Relaxed structures from a DFT study of interstitial C at the coincidence interface of Si-terminated CoSi2(111) with Ta-terminated WC-type TaN(0001)

They can include metastable forms and reference structures, such as a clean host or a free molecule. Learned potentials proposed many of the starting structures, and made any amorphous part.

A periodic cell (CCo35N36Si70Ta48), relaxed in r2SCAN with the first 45 atoms held:
190
Lattice="9.3964 3.255 0 -7.5171 6.51 0 -0.1639 0.9145 26.5371" pbc="T T T"
Si 1.687 0.742 0.128
Si -0.131 4.011 0.103
Si 3.576 4.045 0.129
Si 7.318 3.988 0.099
Si -3.946 4.058 0.101
Si -2.024 7.272 0.135
Si 1.707 7.274 0.096
N 1.868 2.199 21.622
N -0.972 2.737 21.575
N 6.531 3.838 21.599
N 3.727 4.382 21.619
N 0.939 4.903 21.608
N -1.88 5.462 21.583
N -4.708 6.033 21.604
N 5.61 6.568 21.572
N -2.832 8.194 21.626
N 2.803 7.103 21.67
N -0.011 7.632 21.677
N 1.852 9.805 21.669
Ta 0.573 3.221 23.025
Ta 5.259 4.99 23.018
Ta -3.072 6.56 23.031
Ta -2.212 3.837 23.082
Ta 8.086 4.396 23.073
Ta 2.438 5.461 23.113
Ta -0.325 5.97 23.085
Ta -5.94 7.055 23.11
Ta 4.397 7.661 23.074
Ta -1.253 8.77 23.114
Ta 3.425 2.756 23.169
Ta 1.547 8.18 23.328
Si 5.187 3.729 25.204
Si 1.699 3.808 25.207
Si 3.328 7.011 25.234
Si -0.369 7.232 25.238
Si -4.138 7.261 25.209
Si 1.672 10.322 25.232
Si -2.219 3.852 25.54
Co -0.35 2.758 25.626
Co -2.204 6.015 25.647
Co 5.301 6.028 25.629
Co -5.937 5.936 25.697
Co 1.456 6.027 25.702
Co -0.284 9.345 25.703
Co 3.421 2.764 26.134
Si -0.19 1.818 1.567
Si -2.053 5.086 1.574
Si 1.688 5.082 1.583
Si 5.449 5.092 1.571
Si -0.174 8.342 1.583
Si 3.575 8.329 1.579
Si 3.572 1.817 1.787
Co -3.938 3.995 2.338
Co -0.19 3.984 2.339
Co 7.326 4.001 2.337
Co 1.695 7.243 2.344
Co 1.655 0.715 2.372
Co 3.574 4.028 2.373
Co -2.027 7.231 2.381
Si -2.071 2.904 3.135
Si 1.681 2.904 3.138
Si 5.46 2.911 3.145
Si -3.944 6.149 3.142
Si -0.165 6.138 3.148
Si 3.577 6.183 3.141
Si 1.664 9.399 3.141
Si -3.96 3.964 4.652
Si -0.208 3.958 4.654
Si 3.559 3.961 4.675
Si 7.315 3.964 4.651
Si -5.846 7.208 4.669
Si -2.073 7.216 4.681
Si 1.677 7.208 4.658
Co -2.094 2.875 5.43
Co 1.672 2.869 5.416
Co 5.444 2.879 5.431
Co -3.959 6.132 5.423
Co -0.2 6.118 5.44
Co 3.561 6.126 5.428
Co 1.667 9.372 5.422
Si -0.212 1.782 6.157
Si 3.557 1.79 6.177
Si -2.085 5.038 6.197
Si 1.678 5.034 6.182
Si 5.432 5.038 6.22
Si -0.206 8.286 6.199
Si 3.557 8.293 6.173
Si 1.637 2.837 7.7
Si -2.13 2.85 7.721
Si 5.436 2.862 7.715
Si -3.958 6.118 7.708
Si -0.222 6.095 7.737
Si 3.55 6.07 7.715
Si 1.667 9.313 7.706
Co -0.277 1.72 8.447
Co 3.556 1.798 8.471
Co -2.112 5.008 8.514
Co 1.668 4.998 8.479
Co 3.58 8.227 8.471
Co -0.226 8.265 8.509
Co 5.411 5.007 8.559
Si -5.858 7.18 9.088
Si -0.224 3.892 9.21
Si 1.67 7.173 9.228
Si -3.958 3.909 9.325
Si 3.526 3.929 9.313
Si 7.269 3.899 9.306
Si -2.113 7.182 9.268
Si -0.257 1.669 10.7
Si 3.51 1.738 10.715
Si 1.675 5 10.717
Si 3.571 8.206 10.723
Si -2.119 4.988 10.764
Si 5.393 4.973 10.826
Si -0.245 8.273 10.754
Co -5.883 7.116 11.295
Co -0.171 3.81 11.515
Co 1.663 7.171 11.538
Co -2.158 7.147 11.624
Co -3.863 3.843 11.819
Co 7.168 3.785 11.813
Co 3.451 4.013 11.817
Si -0.238 6.137 11.954
Si 1.704 2.601 12.203
Si -2.019 2.652 12.18
Si 5.205 2.786 12.179
Si -4.166 6.072 12.224
Si 3.573 6.203 12.171
Si 1.741 9.412 12.225
C -0.118 4.706 13.121
Ta 5.315 4.948 14.129
Ta -5.95 7.098 14.243
Ta 3.428 2.803 14.32
Ta 8.12 4.366 14.335
Ta 2.449 5.462 14.341
Ta 4.407 7.654 14.324
Ta 0.575 3.269 14.426
Ta -2.196 3.905 14.382
Ta -3.101 6.616 14.43
Ta 1.559 8.141 14.407
Ta -1.232 8.72 14.375
Ta -0.373 6.089 14.539
N 1.883 2.221 15.815
N -0.971 2.76 15.846
N 6.57 3.867 15.781
N 3.748 4.402 15.758
N -4.704 6.029 15.802
N 5.629 6.571 15.765
N 2.818 7.086 15.828
N 1.877 9.806 15.802
N 0.918 4.935 15.892
N -1.894 5.495 15.919
N 0.009 7.68 15.925
N -2.821 8.224 15.852
Ta 5.311 4.94 17.218
Ta 3.436 2.771 17.26
Ta 0.616 3.301 17.288
Ta -2.211 3.847 17.276
Ta 8.131 4.392 17.26
Ta 2.498 5.477 17.273
Ta -0.322 6.029 17.341
Ta -3.151 6.573 17.293
Ta -5.963 7.104 17.251
Ta 4.371 7.647 17.254
Ta 1.565 8.196 17.301
Ta -1.265 8.748 17.288
N 1.872 2.212 18.72
N -0.96 2.755 18.722
N 6.559 3.855 18.709
N 3.746 4.391 18.71
N 0.937 4.929 18.737
N -1.896 5.473 18.739
N -4.719 6.019 18.716
N 5.616 6.559 18.702
N 2.807 7.104 18.738
N -2.834 8.2 18.732
N 1.867 9.814 18.733
N -0.006 7.658 18.76
Ta 5.302 4.929 20.148
Ta 3.429 2.761 20.186
Ta 0.614 3.295 20.167
Ta -2.211 3.842 20.162
Ta 8.121 4.378 20.173
Ta 2.494 5.474 20.189
Ta -0.319 6.015 20.198
Ta -3.149 6.563 20.171
Ta -5.97 7.098 20.184
Ta 4.364 7.649 20.173
Ta 1.552 8.186 20.238
Ta -1.269 8.728 20.194

A slab (CCo35N36Si70Ta48), relaxed in r2SCAN with the first 45 atoms held:
190
Lattice="9.3964 3.255 0 -7.5171 6.51 0 0 0 37.41" pbc="T T F"
N -0.974 2.744 13.722
N -3.788 3.32 13.722
N 6.529 3.841 13.749
N 0.934 4.908 13.749
N -1.882 5.469 13.722
N -4.71 6.039 13.749
N -0.03 0.044 13.817
N 4.682 1.687 13.768
N 1.865 2.205 13.768
N 3.722 4.386 13.768
N 2.799 7.108 13.817
N -0.016 7.635 13.817
Ta -1.312 1.146 15.223
Ta 0.571 3.227 15.17
Ta -2.215 3.844 15.227
Ta -5.002 4.412 15.223
Ta 5.255 4.995 15.17
Ta -0.329 5.974 15.223
Ta -3.073 6.565 15.17
Ta 1.574 0.55 15.258
Ta 6.261 2.263 15.258
Ta 3.423 2.759 15.314
Ta 2.434 5.465 15.258
Ta 1.544 8.184 15.473
Si -0.207 0.553 17.38
Si 5.188 3.728 17.352
Si 1.702 3.803 17.352
Si 3.328 7.006 17.38
Si -0.368 7.228 17.38
Si -4.138 7.257 17.352
Si -2.215 3.844 17.686
Co -0.345 2.753 17.779
Co 7.234 2.831 17.846
Co -5.937 5.933 17.846
Co -2.204 6.009 17.779
Co 1.456 6.023 17.846
Co 5.302 6.026 17.779
Co 3.423 2.759 18.279
Si 1.526 1.652 18.813
Si -0.294 4.922 18.784
Si 7.155 4.897 18.784
Si -4.108 4.968 18.784
Si 3.413 4.956 18.813
Si -2.187 8.18 18.813
Si 1.544 8.184 18.778
Ta -0.957 6.271 4.892
C 0.809 5.875 5.572
Ta 1.497 0.613 6.501
Ta -1.267 1.133 6.492
Ta 3.389 2.782 6.516
Ta 0.582 3.571 6.483
Ta -2.204 3.971 6.515
Ta -5.017 4.407 6.514
Ta 5.365 4.929 6.513
Ta 2.566 5.473 6.55
Ta -3.165 6.555 6.539
Ta 1.385 8.018 6.479
Ta -1.265 8.659 6.513
N -0.037 0.051 7.955
N 4.672 1.674 7.998
N 1.857 2.223 7.959
N -0.951 2.791 7.957
N -3.787 3.308 7.974
N 6.567 3.863 7.977
N 3.772 4.359 8.007
N -4.766 6.014 7.988
N 2.789 7.094 7.991
N 0.99 4.881 8.081
N -1.984 5.458 8.05
N -0.014 7.701 8.05
Ta -0.335 6.012 9.333
Ta 1.532 0.59 9.406
Ta -1.271 1.141 9.401
Ta 6.251 2.222 9.417
Ta 3.429 2.752 9.418
Ta 0.614 3.297 9.404
Ta -2.223 3.848 9.404
Ta -5.048 4.389 9.416
Ta 5.309 4.93 9.413
Ta 2.492 5.462 9.433
Ta -3.164 6.553 9.416
Ta 1.538 8.192 9.417
N -0.026 0.043 10.88
N 4.679 1.679 10.88
N 1.861 2.21 10.872
N -0.963 2.753 10.865
N -3.787 3.307 10.866
N 6.558 3.844 10.868
N 3.737 4.382 10.88
N 0.918 4.929 10.861
N -1.893 5.474 10.854
N -4.73 6.017 10.87
N 2.791 7.107 10.892
N -0.016 7.641 10.873
Ta 1.539 0.589 12.33
Ta -1.28 1.124 12.318
Ta 6.246 2.213 12.329
Ta 3.424 2.758 12.333
Ta 0.607 3.298 12.301
Ta -2.214 3.846 12.297
Ta -5.04 4.396 12.322
Ta 5.298 4.929 12.307
Ta 2.483 5.475 12.332
Ta -0.326 6.013 12.302
Ta -3.151 6.561 12.304
Ta 1.542 8.184 12.371
Si -0.34 2.749 20.259
Si 7.189 2.764 20.268
Si -5.972 6.006 20.268
Si -2.203 6.015 20.258
Si 1.538 6.018 20.268
Si 5.297 6.024 20.259
Si 3.424 2.76 20.471
Co -4.085 4.933 21.032
Co -0.336 4.921 21.032
Co 7.175 4.935 21.032
Co 1.544 8.184 21.037
Co 1.509 1.654 21.07
Co 3.423 4.97 21.071
Co -2.179 8.165 21.07
Si -0.363 0.578 21.844
Si -2.214 3.844 21.833
Si 1.537 3.847 21.844
Si 5.309 3.849 21.844
Si -4.092 7.092 21.844
Si -0.311 7.081 21.844
Si 3.428 7.129 21.844
Si 1.541 1.672 23.378
Si -4.09 4.932 23.354
Si -0.333 4.927 23.354
Si 3.425 4.936 23.379
Si 7.181 4.931 23.354
Si -2.208 8.182 23.378
Si 1.546 8.185 23.36
Co -0.343 0.588 24.134
Co -2.213 3.844 24.127
Co 1.545 3.844 24.134
Co 5.305 3.844 24.134
Co -4.092 7.098 24.133
Co -0.328 7.093 24.134
Co 3.428 7.108 24.135
Si -0.337 2.759 24.883
Si 3.424 2.758 24.892
Si 7.18 2.754 24.888
Si -5.975 6.018 24.889
Si -2.213 6.011 24.883
Si 1.55 6.013 24.888
Si 5.304 6.015 24.884
Si -0.335 0.585 26.439
Si -2.212 3.841 26.436
Si 1.548 3.841 26.438
Si 5.305 3.84 26.438
Si -4.091 7.098 26.437
Si -0.33 7.094 26.439
Si 3.427 7.099 26.439
Co -0.333 2.756 27.187
Co 3.426 2.756 27.193
Co 7.184 2.752 27.19
Co -5.972 6.013 27.19
Co -2.212 6.011 27.187
Co 1.55 6.011 27.19
Co 5.305 6.011 27.187
Si 1.548 1.671 27.976
Si -4.091 4.926 27.97
Si -0.33 4.924 27.97
Si 3.429 4.923 27.977
Si 7.185 4.923 27.97
Si -2.212 8.179 27.976
Si 1.548 8.179 27.975
Si -0.331 2.756 29.491
Si 3.426 2.756 29.494
Si 7.184 2.755 29.493
Si -5.97 6.012 29.493
Si -2.212 6.012 29.491
Si 1.548 6.011 29.493
Si 5.305 6.01 29.491
Co 1.547 1.67 30.263
Co -4.09 4.924 30.256
Co -0.332 4.924 30.256
Co 3.428 4.925 30.264
Co 7.186 4.925 30.256
Co -2.211 8.179 30.263
Co 1.548 8.179 30.261
Si -0.333 0.584 30.915
Si -2.211 3.839 30.91
Si 1.547 3.841 30.915
Si 5.307 3.84 30.915
Si -4.091 7.094 30.915
Si -0.331 7.093 30.914
Si 3.427 7.096 30.915

A slab (CCo35N36Si70Ta48), relaxed in r2SCAN with the first 45 atoms held:
190
Lattice="9.3964 3.255 0 -7.5171 6.51 0 0 0 37.41" pbc="T T F"
N -0.974 2.744 13.722
N -3.788 3.32 13.722
N 6.529 3.841 13.749
N 0.934 4.908 13.749
N -1.882 5.469 13.722
N -4.71 6.039 13.749
N -0.03 0.044 13.817
N 4.682 1.687 13.768
N 1.865 2.205 13.768
N 3.722 4.386 13.768
N 2.799 7.108 13.817
N -0.016 7.635 13.817
Ta -1.312 1.146 15.223
Ta 0.571 3.227 15.17
Ta -2.215 3.844 15.227
Ta -5.002 4.412 15.223
Ta 5.255 4.995 15.17
Ta -0.329 5.974 15.223
Ta -3.073 6.565 15.17
Ta 1.574 0.55 15.258
Ta 6.261 2.263 15.258
Ta 3.423 2.759 15.314
Ta 2.434 5.465 15.258
Ta 1.544 8.184 15.473
Si -0.207 0.553 17.38
Si 5.188 3.728 17.352
Si 1.702 3.803 17.352
Si 3.328 7.006 17.38
Si -0.368 7.228 17.38
Si -4.138 7.257 17.352
Si -2.215 3.844 17.686
Co -0.345 2.753 17.779
Co 7.234 2.831 17.846
Co -5.937 5.933 17.846
Co -2.204 6.009 17.779
Co 1.456 6.023 17.846
Co 5.302 6.026 17.779
Co 3.423 2.759 18.279
Si 1.526 1.652 18.813
Si -0.294 4.922 18.784
Si 7.155 4.897 18.784
Si -4.108 4.968 18.784
Si 3.413 4.956 18.813
Si -2.187 8.18 18.813
Si 1.544 8.184 18.778
C -0.02 7.642 5.236
Ta 6.238 2.221 6.449
Ta -0.336 6.009 6.448
Ta 1.57 0.599 6.512
Ta -1.279 1.112 6.518
Ta 3.401 2.779 6.509
Ta 0.6 3.274 6.508
Ta -2.221 3.816 6.506
Ta -5.008 4.397 6.511
Ta 5.28 4.948 6.508
Ta 2.469 5.486 6.519
Ta -3.138 6.564 6.515
Ta 1.549 8.187 6.454
N -0.014 0.054 7.99
N 4.664 1.679 7.984
N 1.857 2.216 7.986
N -0.965 2.742 7.974
N -3.782 3.302 7.983
N 6.55 3.855 7.985
N 3.722 4.398 7.977
N 0.922 4.918 7.985
N -1.909 5.463 7.981
N -4.706 6.021 7.977
N 2.807 7.099 7.989
N -0.02 7.644 7.982
Ta 1.545 0.589 9.416
Ta -1.276 1.125 9.412
Ta 6.242 2.218 9.403
Ta 3.422 2.761 9.413
Ta 0.603 3.299 9.409
Ta -2.214 3.842 9.404
Ta -5.034 4.39 9.413
Ta 5.299 4.93 9.409
Ta 2.48 5.476 9.415
Ta -0.334 6.014 9.4
Ta -3.15 6.56 9.407
Ta 1.545 8.185 9.414
N -0.023 0.04 10.881
N 4.679 1.68 10.867
N 1.86 2.213 10.868
N -0.965 2.752 10.862
N -3.784 3.306 10.86
N 6.552 3.84 10.864
N 3.729 4.388 10.87
N 0.918 4.93 10.863
N -1.894 5.472 10.858
N -4.72 6.018 10.867
N 2.792 7.106 10.881
N -0.017 7.643 10.874
Ta 1.541 0.588 12.332
Ta -1.28 1.122 12.321
Ta 6.244 2.214 12.328
Ta 3.423 2.759 12.332
Ta 0.607 3.297 12.305
Ta -2.214 3.844 12.3
Ta -5.039 4.396 12.321
Ta 5.297 4.928 12.305
Ta 2.484 5.475 12.332
Ta -0.325 6.015 12.317
Ta -3.151 6.562 12.305
Ta 1.543 8.184 12.372
Si -0.34 2.749 20.259
Si 7.189 2.763 20.268
Si -5.972 6.006 20.268
Si -2.203 6.014 20.259
Si 1.538 6.017 20.268
Si 5.297 6.023 20.26
Si 3.424 2.759 20.471
Co -4.085 4.932 21.032
Co -0.336 4.92 21.032
Co 7.175 4.934 21.032
Co 1.544 8.184 21.038
Co 1.509 1.653 21.071
Co 3.423 4.97 21.071
Co -2.178 8.164 21.071
Si -0.363 0.577 21.845
Si -2.214 3.842 21.834
Si 1.537 3.845 21.845
Si 5.308 3.848 21.845
Si -4.092 7.091 21.844
Si -0.311 7.08 21.845
Si 3.428 7.128 21.845
Si 1.541 1.669 23.379
Si -4.09 4.929 23.355
Si -0.333 4.924 23.355
Si 3.425 4.933 23.38
Si 7.18 4.929 23.355
Si -2.207 8.179 23.379
Si 1.546 8.183 23.361
Co -0.342 0.585 24.136
Co -2.214 3.841 24.128
Co 1.545 3.841 24.135
Co 5.304 3.841 24.135
Co -4.092 7.095 24.134
Co -0.327 7.09 24.135
Co 3.428 7.105 24.136
Si -0.337 2.756 24.885
Si 3.424 2.755 24.893
Si 7.18 2.751 24.89
Si -5.975 6.015 24.89
Si -2.213 6.008 24.885
Si 1.55 6.01 24.89
Si 5.304 6.012 24.886
Si -0.335 0.581 26.441
Si -2.212 3.837 26.437
Si 1.548 3.837 26.439
Si 5.305 3.836 26.439
Si -4.091 7.093 26.439
Si -0.33 7.09 26.44
Si 3.427 7.095 26.441
Co 7.184 2.748 27.192
Co -0.333 2.751 27.189
Co 3.427 2.751 27.195
Co -5.971 6.009 27.192
Co -2.212 6.007 27.188
Co 1.55 6.006 27.192
Co 5.305 6.006 27.189
Si 1.549 1.667 27.979
Si -4.091 4.921 27.973
Si -0.33 4.92 27.972
Si 3.428 4.918 27.98
Si 7.185 4.918 27.972
Si -2.211 8.174 27.978
Si 1.548 8.175 27.977
Si -0.331 2.752 29.494
Si 3.427 2.753 29.496
Si 7.185 2.752 29.495
Si -5.97 6.008 29.495
Si -2.212 6.008 29.493
Si 1.548 6.007 29.495
Si 5.305 6.006 29.494
Co 1.548 1.666 30.266
Co -4.09 4.92 30.259
Co -0.332 4.92 30.258
Co 3.428 4.921 30.267
Co 7.186 4.921 30.258
Co -2.21 8.175 30.265
Co 1.548 8.175 30.263
Si -0.332 0.581 30.917
Si -2.211 3.835 30.912
Si 1.547 3.837 30.917
Si 5.307 3.836 30.918
Si -4.09 7.09 30.917
Si -0.331 7.09 30.916
Si 3.428 7.092 30.917

A slab (CCo35N36Si70Ta48), relaxed in r2SCAN with the first 45 atoms held:
190
Lattice="9.3964 3.255 0 -7.5171 6.51 0 0 0 37.41" pbc="T T F"
N -0.974 2.744 13.722
N -3.788 3.32 13.722
N 6.529 3.841 13.749
N 0.934 4.908 13.749
N -1.882 5.469 13.722
N -4.71 6.039 13.749
N -0.03 0.044 13.817
N 4.682 1.687 13.768
N 1.865 2.205 13.768
N 3.722 4.386 13.768
N 2.799 7.108 13.817
N -0.016 7.635 13.817
Ta -1.312 1.146 15.223
Ta 0.571 3.227 15.17
Ta -2.215 3.844 15.227
Ta -5.002 4.412 15.223
Ta 5.255 4.995 15.17
Ta -0.329 5.974 15.223
Ta -3.073 6.565 15.17
Ta 1.574 0.55 15.258
Ta 6.261 2.263 15.258
Ta 3.423 2.759 15.314
Ta 2.434 5.465 15.258
Ta 1.544 8.184 15.473
Si -0.207 0.553 17.38
Si 5.188 3.728 17.352
Si 1.702 3.803 17.352
Si 3.328 7.006 17.38
Si -0.368 7.228 17.38
Si -4.138 7.257 17.352
Si -2.215 3.844 17.686
Co -0.345 2.753 17.779
Co 7.234 2.831 17.846
Co -5.937 5.933 17.846
Co -2.204 6.009 17.779
Co 1.456 6.023 17.846
Co 5.302 6.026 17.779
Co 3.423 2.759 18.279
Si 1.526 1.652 18.813
Si -0.294 4.922 18.784
Si 7.155 4.897 18.784
Si -4.108 4.968 18.784
Si 3.413 4.956 18.813
Si -2.187 8.18 18.813
Si 1.544 8.184 18.778
C -2.525 2.208 5.305
Ta -2.209 3.884 6.45
Ta 1.544 0.593 6.516
Ta -1.242 1.107 6.457
Ta 6.234 2.172 6.509
Ta 3.425 2.76 6.513
Ta 0.648 3.318 6.505
Ta -5.069 4.418 6.508
Ta 5.263 4.92 6.454
Ta 2.484 5.477 6.516
Ta -0.334 6.014 6.514
Ta -3.157 6.557 6.512
Ta 1.542 8.185 6.521
N -0.006 0.031 7.99
N 4.676 1.668 7.98
N 1.865 2.22 7.98
N -0.958 2.76 7.953
N -3.786 3.306 7.953
N 6.555 3.84 7.956
N 3.715 4.38 7.984
N 0.926 4.932 7.981
N -1.897 5.492 7.979
N -4.728 6.02 7.981
N 2.789 7.107 7.985
N -0.023 7.636 7.985
Ta 1.542 0.591 9.42
Ta -1.276 1.13 9.399
Ta 6.244 2.22 9.413
Ta 3.425 2.759 9.417
Ta 0.602 3.3 9.406
Ta -2.215 3.844 9.39
Ta -5.033 4.386 9.41
Ta 5.302 4.93 9.394
Ta 2.485 5.475 9.42
Ta -0.333 6.014 9.416
Ta -3.156 6.556 9.412
Ta 1.542 8.185 9.432
N -0.025 0.043 10.879
N 4.679 1.678 10.868
N 1.86 2.215 10.868
N -0.966 2.754 10.851
N -3.782 3.304 10.851
N 6.555 3.845 10.855
N 3.734 4.387 10.865
N 0.921 4.929 10.864
N -1.897 5.47 10.856
N -4.723 6.016 10.864
N 2.793 7.105 10.882
N -0.018 7.643 10.882
Ta 1.54 0.589 12.334
Ta -1.281 1.124 12.318
Ta 6.244 2.215 12.332
Ta 3.423 2.76 12.334
Ta 0.607 3.297 12.305
Ta -2.215 3.844 12.297
Ta -5.038 4.395 12.321
Ta 5.298 4.929 12.302
Ta 2.485 5.475 12.334
Ta -0.326 6.014 12.323
Ta -3.152 6.561 12.307
Ta 1.544 8.185 12.379
Si -0.341 2.74 20.26
Si 7.188 2.755 20.269
Si -5.973 5.997 20.268
Si -2.203 6.006 20.259
Si 1.537 6.009 20.269
Si 5.296 6.014 20.261
Si 3.423 2.748 20.471
Co -4.086 4.922 21.032
Co -0.337 4.91 21.032
Co 7.174 4.924 21.032
Co 1.543 8.174 21.038
Co 1.508 1.643 21.071
Co 3.422 4.959 21.072
Co -2.18 8.153 21.071
Si -0.364 0.565 21.846
Si -2.216 3.831 21.834
Si 1.535 3.834 21.845
Si 5.308 3.836 21.845
Si -4.093 7.079 21.845
Si -0.312 7.068 21.846
Si 3.427 7.116 21.845
Si 1.539 1.651 23.379
Si -4.092 4.912 23.355
Si -0.335 4.907 23.355
Si 3.423 4.915 23.38
Si 7.179 4.911 23.356
Si -2.21 8.161 23.38
Si 1.544 8.165 23.361
Co -0.345 0.566 24.136
Co -2.216 3.822 24.128
Co 1.543 3.822 24.135
Co 5.303 3.822 24.135
Co -4.094 7.077 24.134
Co -0.33 7.071 24.136
Co 3.426 7.086 24.136
Si -0.339 2.736 24.885
Si 3.422 2.735 24.893
Si 7.178 2.731 24.89
Si -5.977 5.995 24.89
Si -2.215 5.989 24.885
Si 1.548 5.99 24.89
Si 5.302 5.992 24.885
Si -0.338 0.557 26.442
Si -2.215 3.813 26.437
Si 1.545 3.813 26.439
Si 5.302 3.812 26.439
Si -4.095 7.069 26.439
Si -0.333 7.065 26.441
Si 3.425 7.071 26.441
Co -0.336 2.727 27.189
Co 3.423 2.727 27.195
Co 7.181 2.723 27.192
Co -5.975 5.984 27.192
Co -2.215 5.982 27.189
Co 1.548 5.981 27.192
Co 5.302 5.981 27.189
Si 1.545 1.641 27.979
Si -4.094 4.896 27.973
Si -0.333 4.895 27.972
Si 3.426 4.893 27.98
Si 7.182 4.893 27.972
Si -2.215 8.149 27.979
Si 1.545 8.149 27.977
Si -0.335 2.723 29.493
Si 3.423 2.724 29.496
Si 7.181 2.722 29.495
Si -5.974 5.979 29.495
Si -2.215 5.98 29.493
Si 1.545 5.978 29.495
Si 5.301 5.977 29.494
Co 1.543 1.637 30.266
Co -4.093 4.891 30.259
Co -0.335 4.891 30.258
Co 3.424 4.892 30.267
Co 7.182 4.891 30.258
Co -2.214 8.146 30.266
Co 1.544 8.146 30.264
Si -0.336 0.551 30.917
Si -2.215 3.806 30.912
Si 1.544 3.807 30.918
Si 5.303 3.806 30.918
Si -4.095 7.061 30.918
Si -0.335 7.061 30.917
Si 3.424 7.063 30.918

A slab (CCo35N36Si70Ta48), relaxed in r2SCAN with the first 45 atoms held:
190
Lattice="9.3964 3.255 0 -7.5171 6.51 0 0 0 37.41" pbc="T T F"
N -0.974 2.744 13.722
N -3.788 3.32 13.722
N 6.529 3.841 13.749
N 0.934 4.908 13.749
N -1.882 5.469 13.722
N -4.71 6.039 13.749
N -0.03 0.044 13.817
N 4.682 1.687 13.768
N 1.865 2.205 13.768
N 3.722 4.386 13.768
N 2.799 7.108 13.817
N -0.016 7.635 13.817
Ta -1.312 1.146 15.223
Ta 0.571 3.227 15.17
Ta -2.215 3.844 15.227
Ta -5.002 4.412 15.223
Ta 5.255 4.995 15.17
Ta -0.329 5.974 15.223
Ta -3.073 6.565 15.17
Ta 1.574 0.55 15.258
Ta 6.261 2.263 15.258
Ta 3.423 2.759 15.314
Ta 2.434 5.465 15.258
Ta 1.544 8.184 15.473
Si -0.207 0.553 17.38
Si 5.188 3.728 17.352
Si 1.702 3.803 17.352
Si 3.328 7.006 17.38
Si -0.368 7.228 17.38
Si -4.138 7.257 17.352
Si -2.215 3.844 17.686
Co -0.345 2.753 17.779
Co 7.234 2.831 17.846
Co -5.937 5.933 17.846
Co -2.204 6.009 17.779
Co 1.456 6.023 17.846
Co 5.302 6.026 17.779
Co 3.423 2.759 18.279
Si 1.526 1.652 18.813
Si -0.294 4.922 18.784
Si 7.155 4.897 18.784
Si -4.108 4.968 18.784
Si 3.413 4.956 18.813
Si -2.187 8.18 18.813
Si 1.544 8.184 18.778
Ta 1.543 0.589 6.506
Ta -1.275 1.131 6.505
Ta 6.243 2.217 6.506
Ta 3.423 2.76 6.504
Ta 0.605 3.302 6.502
Ta -2.215 3.845 6.5
Ta -5.035 4.388 6.505
Ta 5.302 4.929 6.502
Ta 2.483 5.473 6.506
Ta -0.335 6.016 6.505
Ta -3.155 6.558 6.502
Ta 1.544 8.185 6.511
N -0.022 0.045 7.985
N 4.677 1.676 7.98
N 1.858 2.216 7.98
N -0.962 2.758 7.977
N -3.782 3.303 7.977
N 6.555 3.844 7.98
N 3.735 4.387 7.98
N 0.918 4.93 7.98
N -1.901 5.473 7.977
N -4.721 6.015 7.98
N 2.795 7.101 7.985
N -0.02 7.643 7.985
Ta 1.543 0.589 9.412
Ta -1.275 1.13 9.409
Ta 6.243 2.216 9.412
Ta 3.423 2.759 9.409
Ta 0.605 3.301 9.405
Ta -2.215 3.844 9.401
Ta -5.036 4.388 9.409
Ta 5.301 4.929 9.405
Ta 2.483 5.473 9.412
Ta -0.334 6.016 9.409
Ta -3.154 6.558 9.405
Ta 1.544 8.184 9.424
N -0.024 0.041 10.88
N 4.677 1.679 10.866
N 1.86 2.214 10.866
N -0.964 2.755 10.858
N -3.784 3.306 10.857
N 6.554 3.842 10.863
N 3.732 4.386 10.866
N 0.92 4.93 10.862
N -1.896 5.473 10.857
N -4.722 6.017 10.863
N 2.793 7.104 10.88
N -0.017 7.643 10.88
Ta 1.541 0.589 12.331
Ta -1.28 1.123 12.32
Ta 6.244 2.214 12.331
Ta 3.423 2.759 12.331
Ta 0.607 3.297 12.304
Ta -2.215 3.844 12.299
Ta -5.039 4.396 12.32
Ta 5.297 4.929 12.304
Ta 2.485 5.475 12.331
Ta -0.325 6.014 12.321
Ta -3.152 6.562 12.304
Ta 1.544 8.184 12.376
Si -0.341 2.748 20.259
Si 7.189 2.764 20.269
Si -5.972 6.007 20.269
Si -2.203 6.014 20.26
Si 1.539 6.018 20.271
Si 5.296 6.022 20.259
Si 3.421 2.758 20.472
Co -4.086 4.931 21.029
Co -0.335 4.919 21.031
Co 7.175 4.934 21.031
Co 1.545 8.186 21.036
Co 1.507 1.653 21.071
Co 3.423 4.968 21.07
Co -2.18 8.165 21.066
Si -0.364 0.579 21.847
Si -2.214 3.843 21.83
Si 1.536 3.846 21.846
Si 5.308 3.848 21.842
Si -4.093 7.09 21.84
Si -0.311 7.08 21.838
Si 3.427 7.128 21.839
Si 1.54 1.671 23.381
Si -4.09 4.927 23.352
Si -0.331 4.925 23.356
Si 3.426 4.931 23.379
Si 7.181 4.93 23.354
Si -2.209 8.176 23.375
Si 1.542 8.186 23.36
Co -0.346 0.591 24.142
Co -2.211 3.844 24.122
Co 1.546 3.843 24.139
Co 5.307 3.835 24.131
Co -4.093 7.093 24.127
Co -0.331 7.091 24.125
Co 3.425 7.104 24.128
Si 7.182 2.749 24.902
Si -0.338 2.762 24.907
Si 3.425 2.754 24.895
Si -5.976 6.015 24.888
Si -2.213 6.009 24.898
Si 1.546 6.013 24.9
Si 5.305 6.011 24.874
Si -0.336 0.606 26.448
Si -2.211 3.848 26.427
Si 1.554 3.844 26.439
Si 5.32 3.824 26.433
Si -4.092 7.093 26.424
Si -0.333 7.092 26.42
Si 3.424 7.096 26.428
Co 3.436 2.741 27.196
Co 7.198 2.737 27.209
Co -0.336 2.784 27.224
Co -5.977 6.02 27.185
Co -2.212 6.018 27.212
Co 1.54 6.019 27.203
Co 5.313 5.995 27.168
Si -4.126 4.899 27.937
Si 1.544 1.683 27.981
Si -0.331 4.941 27.999
Si 3.437 4.914 27.955
Si 7.193 4.914 27.98
Si -2.201 8.185 27.988
Si 1.561 8.183 28.009
Si -2.296 5.934 29.445
Si 3.459 2.739 29.486
Si 7.24 2.741 29.5
Si -0.336 2.829 29.535
Si -5.933 6.048 29.468
Si 1.607 6.026 29.464
Si 5.32 5.994 29.46
Co -4.098 4.917 30.242
Co 3.437 4.909 30.236
Co 1.556 1.719 30.269
Co 7.2 4.897 30.273
Co -2.187 8.136 30.324
Co 1.67 8.232 30.316
Co -0.354 5.055 30.375
C -1.166 6.737 30.735
Si -0.289 0.642 30.89
Si -2.259 3.794 30.926
Si 5.294 3.842 30.876
Si 1.561 3.874 30.908
Si 3.505 7.037 30.898
Si -4.153 7.084 30.938
Si 0.441 6.882 31.548
